Relaxed structures: amorphous Nb0.5Si0.5O1.37N0.59 on GaN

The learned potential PET-MAD made the insulator by melting and quenching. DFT then relaxed each cell, the stacks only partly.

A periodic stack with two interfaces, and hydrogen caps where the channel is cut (Ga120H18N146Nb20O60Si20), relaxed in r2SCAN:
384
Lattice="9.5674 5.5237 0 -9.5674 5.5237 0 0 0 47.0831" pbc="T T T"
Ga 1.487 8.323 0.033
Ga -1.705 8.407 0.05
Ga 0.052 0.034 0.12
Ga -1.585 2.804 0.06
Ga 1.622 2.782 0.061
Ga 6.445 5.417 0.106
Ga -0.029 5.58 0.051
N -4.768 4.508 0.53
N 3.118 7.302 0.474
N 6.39 7.323 0.548
N 1.558 4.626 0.627
N -1.673 4.678 0.613
N -6.377 7.315 0.599
N -3.304 7.426 0.551
N -0.113 7.409 0.648
N 0.02 1.9 0.711
N -7.967 4.611 0.738
N 4.829 4.687 0.773
N -1.506 10.174 0.773
Ga -4.775 4.584 2.53
Ga 3.185 7.349 2.512
Ga -3.214 7.368 2.548
Ga 0.005 1.851 2.628
Ga -7.969 4.607 2.636
Ga -1.611 4.621 2.573
Ga 1.595 4.609 2.587
Ga 4.785 4.611 2.649
Ga -6.373 7.353 2.571
Ga -0.016 7.375 2.601
Ga 6.372 7.359 2.558
Ga 7.985 4.609 2.67
N 0 0 3.237
N -4.784 2.762 3.237
N -1.595 2.762 3.237
N 1.595 2.762 3.237
N 4.784 2.762 3.237
N -6.378 5.524 3.237
N -3.189 5.524 3.237
N 0 5.524 3.237
N 3.189 5.524 3.237
N 6.378 5.524 3.237
N -1.595 8.286 3.237
N 1.595 8.286 3.237
Ga 0 0 5.194
Ga -4.784 2.762 5.194
Ga -1.595 2.762 5.194
Ga 1.595 2.762 5.194
Ga 4.784 2.762 5.194
Ga -6.378 5.524 5.194
Ga -3.189 5.524 5.194
Ga 0 5.524 5.194
Ga 3.189 5.524 5.194
Ga 6.378 5.524 5.194
Ga -1.595 8.286 5.194
Ga 1.595 8.286 5.194
N -3.189 1.841 5.835
N 0 1.841 5.835
N 3.189 1.841 5.835
N -7.973 4.603 5.835
N -4.784 4.603 5.835
N -1.595 4.603 5.835
N 1.595 4.603 5.835
N 4.784 4.603 5.835
N 7.973 4.603 5.835
N -3.189 7.365 5.835
N 0 7.365 5.835
N 3.189 7.365 5.835
Ga -3.189 1.841 7.792
Ga 0 1.841 7.792
Ga 3.189 1.841 7.792
Ga -7.973 4.603 7.792
Ga -4.784 4.603 7.792
Ga -1.595 4.603 7.792
Ga 1.595 4.603 7.792
Ga 4.784 4.603 7.792
Ga 7.973 4.603 7.792
Ga -3.189 7.365 7.792
Ga 0 7.365 7.792
Ga 3.189 7.365 7.792
N 0 0 8.432
N -4.784 2.762 8.432
N -1.595 2.762 8.432
N 1.595 2.762 8.432
N 4.784 2.762 8.432
N -6.378 5.524 8.432
N -3.189 5.524 8.432
N 0 5.524 8.432
N 3.189 5.524 8.432
N 6.378 5.524 8.432
N -1.595 8.286 8.432
N 1.595 8.286 8.432
Ga 0 0 10.389
Ga -4.784 2.762 10.389
Ga -1.595 2.762 10.389
Ga 1.595 2.762 10.389
Ga 4.784 2.762 10.389
Ga -6.378 5.524 10.389
Ga -3.189 5.524 10.389
Ga 0 5.524 10.389
Ga 3.189 5.524 10.389
Ga 6.378 5.524 10.389
Ga -1.595 8.286 10.389
Ga 1.595 8.286 10.389
N -3.189 1.841 11.029
N 0 1.841 11.029
N 3.189 1.841 11.029
N -7.973 4.603 11.029
N -4.784 4.603 11.029
N -1.595 4.603 11.029
N 1.595 4.603 11.029
N 4.784 4.603 11.029
N 7.973 4.603 11.029
N -3.189 7.365 11.029
N 0 7.365 11.029
N 3.189 7.365 11.029
H -3.189 1.841 12.049
H 0 1.841 12.049
H 3.189 1.841 12.049
H -7.973 4.603 12.049
H -1.595 4.603 12.049
H 4.784 4.603 12.049
H -3.189 7.365 12.049
H 0 7.365 12.049
H 3.189 7.365 12.049
H -3.189 1.841 16.009
H 0 1.841 16.009
H 3.189 1.841 16.009
H -7.973 4.603 16.009
H -1.595 4.603 16.009
H 4.784 4.603 16.009
H -3.189 7.365 16.009
H 0 7.365 16.009
H 3.189 7.365 16.009
N -3.189 1.841 17.029
N 0 1.841 17.029
N 3.189 1.841 17.029
N -7.973 4.603 17.029
N -4.784 4.603 17.029
N -1.595 4.603 17.029
N 1.595 4.603 17.029
N 4.784 4.603 17.029
N 7.973 4.603 17.029
N -3.189 7.365 17.029
N 0 7.365 17.029
N 3.189 7.365 17.029
Ga 0 0 17.669
Ga -4.784 2.762 17.669
Ga -1.595 2.762 17.669
Ga 1.595 2.762 17.669
Ga 4.784 2.762 17.669
Ga -6.378 5.524 17.669
Ga -3.189 5.524 17.669
Ga 0 5.524 17.669
Ga 3.189 5.524 17.669
Ga 6.378 5.524 17.669
Ga -1.595 8.286 17.669
Ga 1.595 8.286 17.669
N 0 0 19.626
N -4.784 2.762 19.626
N -1.595 2.762 19.626
N 1.595 2.762 19.626
N 4.784 2.762 19.626
N -6.378 5.524 19.626
N -3.189 5.524 19.626
N 0 5.524 19.626
N 3.189 5.524 19.626
N 6.378 5.524 19.626
N -1.595 8.286 19.626
N 1.595 8.286 19.626
Ga -3.189 1.841 20.266
Ga 0 1.841 20.266
Ga 3.189 1.841 20.266
Ga -7.973 4.603 20.266
Ga -4.784 4.603 20.266
Ga -1.595 4.603 20.266
Ga 1.595 4.603 20.266
Ga 4.784 4.603 20.266
Ga 7.973 4.603 20.266
Ga -3.189 7.365 20.266
Ga 0 7.365 20.266
Ga 3.189 7.365 20.266
N -3.189 1.841 22.223
N 0 1.841 22.223
N 3.189 1.841 22.223
N -7.973 4.603 22.223
N -4.784 4.603 22.223
N -1.595 4.603 22.223
N 1.595 4.603 22.223
N 4.784 4.603 22.223
N 7.973 4.603 22.223
N -3.189 7.365 22.223
N 0 7.365 22.223
N 3.189 7.365 22.223
Ga 0 0 22.863
Ga -4.784 2.762 22.863
Ga -1.595 2.762 22.863
Ga 1.595 2.762 22.863
Ga 4.784 2.762 22.863
Ga -6.378 5.524 22.863
Ga -3.189 5.524 22.863
Ga 0 5.524 22.863
Ga 3.189 5.524 22.863
Ga 6.378 5.524 22.863
Ga -1.595 8.286 22.863
Ga 1.595 8.286 22.863
N 0 0 24.82
N -4.784 2.762 24.82
N -1.595 2.762 24.82
N 1.595 2.762 24.82
N 4.784 2.762 24.82
N -6.378 5.524 24.82
N -3.189 5.524 24.82
N 0 5.524 24.82
N 3.189 5.524 24.82
N 6.378 5.524 24.82
N -1.595 8.286 24.82
N 1.595 8.286 24.82
Ga 3.184 1.839 25.448
Ga -7.974 4.609 25.431
Ga -0.009 1.845 25.495
Ga -3.18 1.853 25.48
Ga -4.782 4.6 25.469
Ga -1.593 4.596 25.479
Ga 1.603 4.6 25.48
Ga 4.784 4.6 25.475
Ga -3.187 7.361 25.474
Ga -0.011 7.357 25.476
Ga 3.208 7.364 25.471
Ga -1.588 10.127 25.451
N -3.161 1.854 27.419
N -4.774 4.597 27.409
N -1.578 4.586 27.408
N 1.65 4.586 27.44
N -6.381 7.34 27.381
N -3.182 7.354 27.438
N 3.245 7.355 27.433
N -1.572 10.122 27.375
N 1.601 10.118 27.351
N -0.003 1.839 27.465
N 4.798 4.579 27.455
N -0.019 7.331 27.453
Ga 1.608 8.253 27.941
Ga -6.367 5.492 27.995
Ga 6.401 5.535 27.994
Ga -4.785 8.248 28.031
Ga 0.021 11.028 28.045
Ga 1.622 2.73 28.083
Ga -4.737 2.77 28.128
Ga -3.168 5.513 28.065
Ga 0.013 5.476 28.071
Ga 3.223 5.53 28.086
Ga -1.606 8.295 28.08
Ga -1.59 2.765 28.183
O 1.688 8.43 29.743
O 6.608 5.612 29.818
O -5.137 7.929 29.838
O -4.367 2.939 29.928
O 0.222 5.106 29.858
O -3.159 5.329 29.88
N -6.661 5.45 29.94
O -1.836 8.626 29.887
N 1.603 2.521 30.035
O 3.445 5.711 29.963
N 0.115 10.713 29.979
N -1.604 3.039 30.129
Si 1.596 9.898 30.363
Si -3.129 3.836 30.496
Nb 7.961 4.745 30.744
Nb 0.218 3.518 30.853
Nb -6.356 7.054 30.879
Nb 3.366 5.587 31.767
O 1.807 9.482 31.959
N 1.689 4.635 32.071
N -3.322 3.929 32.271
O 4.287 3.976 32.271
O 7.43 6.08 32.311
O -4.771 6.52 32.297
O -0.959 9.308 32.366
O -0.33 6.5 32.527
O -0.106 2.71 32.718
N -7.553 6.518 32.675
Nb -3.107 1.942 33.018
N 4.622 6.756 33.115
Si -7.308 4.935 33.215
Si 0.913 5.625 33.166
Nb 0.232 8.192 33.176
N 2.048 6.918 33.34
Nb -3.997 5.332 33.42
Si 0.907 1.878 33.676
O -5.842 4.66 33.869
Nb 3.754 3.375 34.056
O 1.257 9.687 34.266
O -2.49 6.172 34.365
Si 3.431 6.796 34.374
O 0.417 5.019 34.56
N -2.551 2.368 34.74
N 2.017 2.702 34.727
O -4.559 8.011 34.831
N -0.677 8.109 34.886
N 0.232 0.928 35.004
N 3.315 5.117 35.011
O 3.526 7.937 35.536
Nb -0.419 10.156 35.471
O -4.009 4.654 35.582
Si -1.831 7.049 35.567
Nb -2.011 3.677 35.999
Nb 1.67 4.433 35.962
O 7.302 4.821 36.058
O -0.114 3.317 36.284
Nb -5.696 4.193 36.271
O -6.837 5.764 36.529
O -1.27 5.849 36.629
Nb 1.268 1.527 36.662
O -2.703 7.855 36.689
O 1.299 5.928 37.083
N 0.374 9.842 37.053
O 2.239 3.085 37.232
Si -2.836 9.372 37.221
N -2.7 3.131 37.581
O 5.263 4.159 37.79
Si -0.119 5.998 37.841
O -5.172 3.798 37.92
N 0.105 1.688 38.38
O -0.196 7.449 38.548
Si -0.126 9.075 38.514
O -1.755 9.557 38.52
O -0.29 4.704 38.797
N 6.519 6.242 39.124
Nb -3.693 2.667 39.171
O 4.238 7.109 39.245
Si -0.124 3.154 39.316
O 2.79 4.849 39.271
Nb 4.65 5.253 39.263
Nb 8.389 6.035 39.478
N 0.431 10.001 39.784
N -1.566 2.633 40.126
O 1.061 3.174 40.476
O -4.151 3.829 40.724
O -6.483 5.116 40.764
O 4.546 4.335 40.908
Si 1.669 9.796 40.949
O 2.119 8.205 40.99
Nb 2.556 4.181 41.115
O 8.177 5.759 41.345
Si -5.187 4.678 41.705
O 1.827 5.759 41.675
Nb -1.613 2.685 42.13
Si 2.526 7.171 42.173
O -4.377 5.938 42.399
O 4.061 6.739 42.468
N 1.025 10.227 42.514
N -1.241 4.421 42.661
Si 9.074 5.427 42.687
O 2.738 3.404 42.901
O -5.872 3.866 42.93
O -3.208 2.185 42.969
N -0.289 1.57 43.107
O -1.442 9.937 43.509
O 1.899 7.558 43.591
O -3.345 8.119 43.554
Si 5.166 6.829 43.671
O 5.695 5.294 43.8
Si -4.129 6.692 43.836
Si 6.674 4.054 44.115
Nb 2.005 9.425 44.102
Si 3.023 2.982 44.447
O -5.574 7.177 44.449
Nb -1.501 4.771 44.495
Si -0.029 1.882 44.742
N -3.2 5.71 44.954
O 1.496 2.527 45.114
O 4.765 7.423 45.118
N -1.219 2.988 45.284
O -6.553 4.879 45.331
O -0.105 5.699 45.273
O -0.024 0.421 45.41
O 0.866 8.828 45.457
N 3.633 3.981 45.639
O 6.804 3.961 45.749
Ga 3.229 5.37 46.939
Ga -3.285 5.595 46.936
Ga 4.76 8.147 46.872
Ga 4.661 2.952 46.988
Ga -6.394 5.441 47.075

A periodic stack with two interfaces, and hydrogen caps where the channel is cut (Ga120H18N146Nb20O60Si20), relaxed in r2SCAN:
384
Lattice="9.5674 5.5237 0 -9.5674 5.5237 0 0 0 48.2965" pbc="T T T"
Ga 0.038 0.045 0.048
Ga -3.21 5.592 0.011
Ga -1.561 2.779 0.068
Ga 4.806 2.811 0.149
Ga -6.401 5.497 0.075
Ga 6.392 5.543 0.11
Ga -1.581 8.336 0.108
N 0.097 1.898 0.611
N -4.784 4.625 0.641
N 1.605 4.61 0.63
N -6.347 7.348 0.629
N 3.215 7.402 0.586
N 1.591 10.076 0.637
N -3.174 1.873 0.656
N -1.647 4.636 0.66
N 4.749 4.678 0.671
N 8.011 4.653 0.71
N -0.026 7.34 0.665
N -3.173 7.408 0.711
Ga 3.181 1.841 2.591
Ga -3.191 1.853 2.598
Ga 0.024 1.856 2.567
Ga -4.781 4.603 2.591
Ga -1.6 4.614 2.599
Ga 1.598 4.597 2.566
Ga 4.771 4.623 2.615
Ga 7.981 4.61 2.631
Ga -3.184 7.364 2.633
Ga 0 7.357 2.598
Ga 3.195 7.37 2.557
Ga 1.591 10.112 2.597
N 0 0 3.237
N -4.784 2.762 3.237
N -1.595 2.762 3.237
N 1.595 2.762 3.237
N 4.784 2.762 3.237
N -6.378 5.524 3.237
N -3.189 5.524 3.237
N 0 5.524 3.237
N 3.189 5.524 3.237
N 6.378 5.524 3.237
N -1.595 8.286 3.237
N 1.595 8.286 3.237
Ga 0 0 5.194
Ga -4.784 2.762 5.194
Ga -1.595 2.762 5.194
Ga 1.595 2.762 5.194
Ga 4.784 2.762 5.194
Ga -6.378 5.524 5.194
Ga -3.189 5.524 5.194
Ga 0 5.524 5.194
Ga 3.189 5.524 5.194
Ga 6.378 5.524 5.194
Ga -1.595 8.286 5.194
Ga 1.595 8.286 5.194
N -3.189 1.841 5.835
N 0 1.841 5.835
N 3.189 1.841 5.835
N -7.973 4.603 5.835
N -4.784 4.603 5.835
N -1.595 4.603 5.835
N 1.595 4.603 5.835
N 4.784 4.603 5.835
N 7.973 4.603 5.835
N -3.189 7.365 5.835
N 0 7.365 5.835
N 3.189 7.365 5.835
Ga -3.189 1.841 7.792
Ga 0 1.841 7.792
Ga 3.189 1.841 7.792
Ga -7.973 4.603 7.792
Ga -4.784 4.603 7.792
Ga -1.595 4.603 7.792
Ga 1.595 4.603 7.792
Ga 4.784 4.603 7.792
Ga 7.973 4.603 7.792
Ga -3.189 7.365 7.792
Ga 0 7.365 7.792
Ga 3.189 7.365 7.792
N 0 0 8.432
N -4.784 2.762 8.432
N -1.595 2.762 8.432
N 1.595 2.762 8.432
N 4.784 2.762 8.432
N -6.378 5.524 8.432
N -3.189 5.524 8.432
N 0 5.524 8.432
N 3.189 5.524 8.432
N 6.378 5.524 8.432
N -1.595 8.286 8.432
N 1.595 8.286 8.432
Ga 0 0 10.389
Ga -4.784 2.762 10.389
Ga -1.595 2.762 10.389
Ga 1.595 2.762 10.389
Ga 4.784 2.762 10.389
Ga -6.378 5.524 10.389
Ga -3.189 5.524 10.389
Ga 0 5.524 10.389
Ga 3.189 5.524 10.389
Ga 6.378 5.524 10.389
Ga -1.595 8.286 10.389
Ga 1.595 8.286 10.389
N -3.189 1.841 11.029
N 0 1.841 11.029
N 3.189 1.841 11.029
N -7.973 4.603 11.029
N -4.784 4.603 11.029
N -1.595 4.603 11.029
N 1.595 4.603 11.029
N 4.784 4.603 11.029
N 7.973 4.603 11.029
N -3.189 7.365 11.029
N 0 7.365 11.029
N 3.189 7.365 11.029
H -3.189 1.841 12.049
H 0 1.841 12.049
H 3.189 1.841 12.049
H -7.973 4.603 12.049
H -1.595 4.603 12.049
H 4.784 4.603 12.049
H -3.189 7.365 12.049
H 0 7.365 12.049
H 3.189 7.365 12.049
H -3.189 1.841 16.009
H 0 1.841 16.009
H 3.189 1.841 16.009
H -7.973 4.603 16.009
H -1.595 4.603 16.009
H 4.784 4.603 16.009
H -3.189 7.365 16.009
H 0 7.365 16.009
H 3.189 7.365 16.009
N -3.189 1.841 17.029
N 0 1.841 17.029
N 3.189 1.841 17.029
N -7.973 4.603 17.029
N -4.784 4.603 17.029
N -1.595 4.603 17.029
N 1.595 4.603 17.029
N 4.784 4.603 17.029
N 7.973 4.603 17.029
N -3.189 7.365 17.029
N 0 7.365 17.029
N 3.189 7.365 17.029
Ga 0 0 17.669
Ga -4.784 2.762 17.669
Ga -1.595 2.762 17.669
Ga 1.595 2.762 17.669
Ga 4.784 2.762 17.669
Ga -6.378 5.524 17.669
Ga -3.189 5.524 17.669
Ga 0 5.524 17.669
Ga 3.189 5.524 17.669
Ga 6.378 5.524 17.669
Ga -1.595 8.286 17.669
Ga 1.595 8.286 17.669
N 0 0 19.626
N -4.784 2.762 19.626
N -1.595 2.762 19.626
N 1.595 2.762 19.626
N 4.784 2.762 19.626
N -6.378 5.524 19.626
N -3.189 5.524 19.626
N 0 5.524 19.626
N 3.189 5.524 19.626
N 6.378 5.524 19.626
N -1.595 8.286 19.626
N 1.595 8.286 19.626
Ga -3.189 1.841 20.266
Ga 0 1.841 20.266
Ga 3.189 1.841 20.266
Ga -7.973 4.603 20.266
Ga -4.784 4.603 20.266
Ga -1.595 4.603 20.266
Ga 1.595 4.603 20.266
Ga 4.784 4.603 20.266
Ga 7.973 4.603 20.266
Ga -3.189 7.365 20.266
Ga 0 7.365 20.266
Ga 3.189 7.365 20.266
N -3.189 1.841 22.223
N 0 1.841 22.223
N 3.189 1.841 22.223
N -7.973 4.603 22.223
N -4.784 4.603 22.223
N -1.595 4.603 22.223
N 1.595 4.603 22.223
N 4.784 4.603 22.223
N 7.973 4.603 22.223
N -3.189 7.365 22.223
N 0 7.365 22.223
N 3.189 7.365 22.223
Ga 0 0 22.863
Ga -4.784 2.762 22.863
Ga -1.595 2.762 22.863
Ga 1.595 2.762 22.863
Ga 4.784 2.762 22.863
Ga -6.378 5.524 22.863
Ga -3.189 5.524 22.863
Ga 0 5.524 22.863
Ga 3.189 5.524 22.863
Ga 6.378 5.524 22.863
Ga -1.595 8.286 22.863
Ga 1.595 8.286 22.863
N 0 0 24.82
N -4.784 2.762 24.82
N -1.595 2.762 24.82
N 1.595 2.762 24.82
N 4.784 2.762 24.82
N -6.378 5.524 24.82
N -3.189 5.524 24.82
N 0 5.524 24.82
N 3.189 5.524 24.82
N 6.378 5.524 24.82
N -1.595 8.286 24.82
N 1.595 8.286 24.82
Ga 0.001 1.855 25.425
Ga -1.603 4.609 25.45
Ga 6.372 7.347 25.439
Ga 3.195 7.361 25.423
Ga 3.18 1.842 25.52
Ga -4.777 4.607 25.488
Ga 1.593 4.605 25.468
Ga 4.793 4.608 25.47
Ga 7.943 4.594 25.467
Ga -3.202 7.362 25.477
Ga 0.006 7.358 25.456
Ga 1.616 10.113 25.469
N 6.352 7.291 27.343
N 3.212 7.355 27.318
N -0.02 1.813 27.374
N -1.62 4.587 27.367
N 1.581 4.597 27.424
N 4.798 4.605 27.383
N 0.018 7.328 27.385
N -3.234 7.36 27.411
N 3.127 1.826 27.515
N -4.78 4.594 27.455
N -1.624 10.093 27.476
N 1.603 10.087 27.485
Ga -0.013 11.021 27.769
Ga 4.798 8.246 27.948
Ga -1.671 2.714 27.953
Ga -0.028 5.494 28.006
Ga 3.2 5.523 27.975
Ga -1.6 8.223 28.035
Ga 1.521 2.775 28.136
Ga 4.753 2.78 28.066
Ga -3.195 5.52 28.114
Ga 1.622 8.193 28.064
Ga -6.36 5.499 28.182
Ga 6.341 5.509 28.227
N -1.854 2.708 29.807
O 0.887 3.036 29.843
O 4.65 3.179 29.839
O 3.325 5.7 29.801
O -1.356 7.843 29.78
O 2.009 7.838 29.783
O 4.882 7.914 29.819
O -0.487 5.252 29.909
O -3.029 5.749 29.93
O -6.226 5.362 29.992
N 6.322 5.694 30.142
Si -0.518 3.585 30.417
Si -1.666 6.43 30.474
Si 3.366 7.326 30.539
Si -3.142 1.844 30.583
Nb 4.735 4.633 31.005
O 3.319 8.617 31.655
O 4.022 6.445 31.84
Nb -6.173 5.09 31.851
O -0.698 3.633 32.002
O -1.428 6.602 32.035
N -3.183 2.255 32.236
N -7.926 5.534 32.36
O -5.265 6.648 32.452
N 4.583 3.816 32.626
Si -1.726 2.755 32.956
Nb 4.392 7.85 33.32
O -0.689 1.567 33.443
Si 4.089 2.427 33.428
O -5.295 4.157 33.524
Nb 1.098 1.062 33.755
O 2.454 2.367 33.825
Nb -1.076 7.436 33.763
O -2.023 3.727 34.202
O 2.875 7.169 34.184
N -2.314 8.687 34.162
N 0.21 5.556 34.488
N 0.467 8.27 34.801
O -4.744 7.663 34.875
Si -1.295 4.878 35.05
O 5.383 7.232 34.96
N -2.217 6.324 35.053
O -8.312 5.42 35.239
Si -3.173 7.748 35.286
Nb 1.377 6.631 35.447
O 7.917 5.584 35.88
Si 0.888 9.502 35.864
O -0.979 4.154 36.502
O 3.006 6.015 36.534
Nb 4.68 6.782 36.602
O 2.198 8.799 36.713
N -3.016 8.343 36.958
O 0.239 6.352 37.166
Nb 7.619 4.611 37.251
O 5.71 5.542 37.396
N 0.03 9.626 37.369
Si -0.846 5.276 37.662
O -2.507 5.682 37.726
O -4.758 2.842 37.761
Si 1.468 9.192 38.163
Nb -3.47 7.106 38.383
O -5.319 6.673 38.772
O -7.226 4.804 38.932
O 7.859 5.183 39.119
O -0.694 4.783 39.217
O 1.435 7.958 39.237
Si -4.256 2.887 39.272
O 6.39 7.281 39.486
Si -6.587 6.123 39.621
O 1.805 1.719 39.698
O -3.644 4.262 39.968
N -2.473 7.167 39.986
Si 7.501 6.337 40.145
O 4.065 8.225 40.325
O -0.83 1.838 40.442
Nb -1.982 5.45 40.535
Si 0.711 1.885 40.889
Nb 2.159 7.734 40.954
O -6.117 5.719 41.158
N 2.27 5.935 41.378
O 6.856 5.71 41.504
O 1.081 3.203 41.72
O -8.668 6.04 41.794
Nb -4.652 4.032 41.925
O 0.44 8.214 41.951
N -0.615 5.389 42.132
N -3.15 5.303 42.219
O 2.842 8.987 42.262
Nb 1.248 4.944 42.59
N -3.959 2.605 42.781
Nb -7.301 5.335 42.857
Nb 6.204 6.351 43.173
Si -1.876 5.442 43.303
O -5.385 4.973 43.644
Nb 0.162 8.139 43.758
O 2.553 3.756 43.865
N 1.167 6.411 44.135
O -1.683 6.861 44.117
O 4.921 5.384 44.218
N 7.733 6.5 44.175
O -1.44 9.257 44.208
N -7.678 6.564 44.343
N -4.406 8.144 44.276
N 1.34 9.626 44.279
O 0.206 3.291 44.504
O -2.03 4.401 44.547
Si 1.68 2.674 44.819
Nb 4.119 3.894 45.19
Nb -4.763 4.687 45.529
Nb 8.057 5.193 45.494
Si -8.005 5.314 45.502
Nb -3.027 7.627 45.452
Si -0.804 4.002 45.6
Si 1.392 6.234 45.84
N 2.411 2.904 46.299
N -4.628 3.14 46.347
O 2.879 5.638 46.347
O -6.596 5.171 46.414
N 0.042 5.275 46.394
N -9.382 5.528 46.442
N -3.57 5.987 46.407
O 1.29 7.741 46.477
O -1.406 2.903 46.573
O 6.643 5.591 46.594
O -1.756 8.581 46.565
O 5.177 3.256 46.681
Ga 1.721 2.817 48.09
Ga -4.735 2.782 48.214
Ga 3.153 5.566 48.249
Ga -0.041 5.485 48.285
Ga 1.558 8.225 48.254
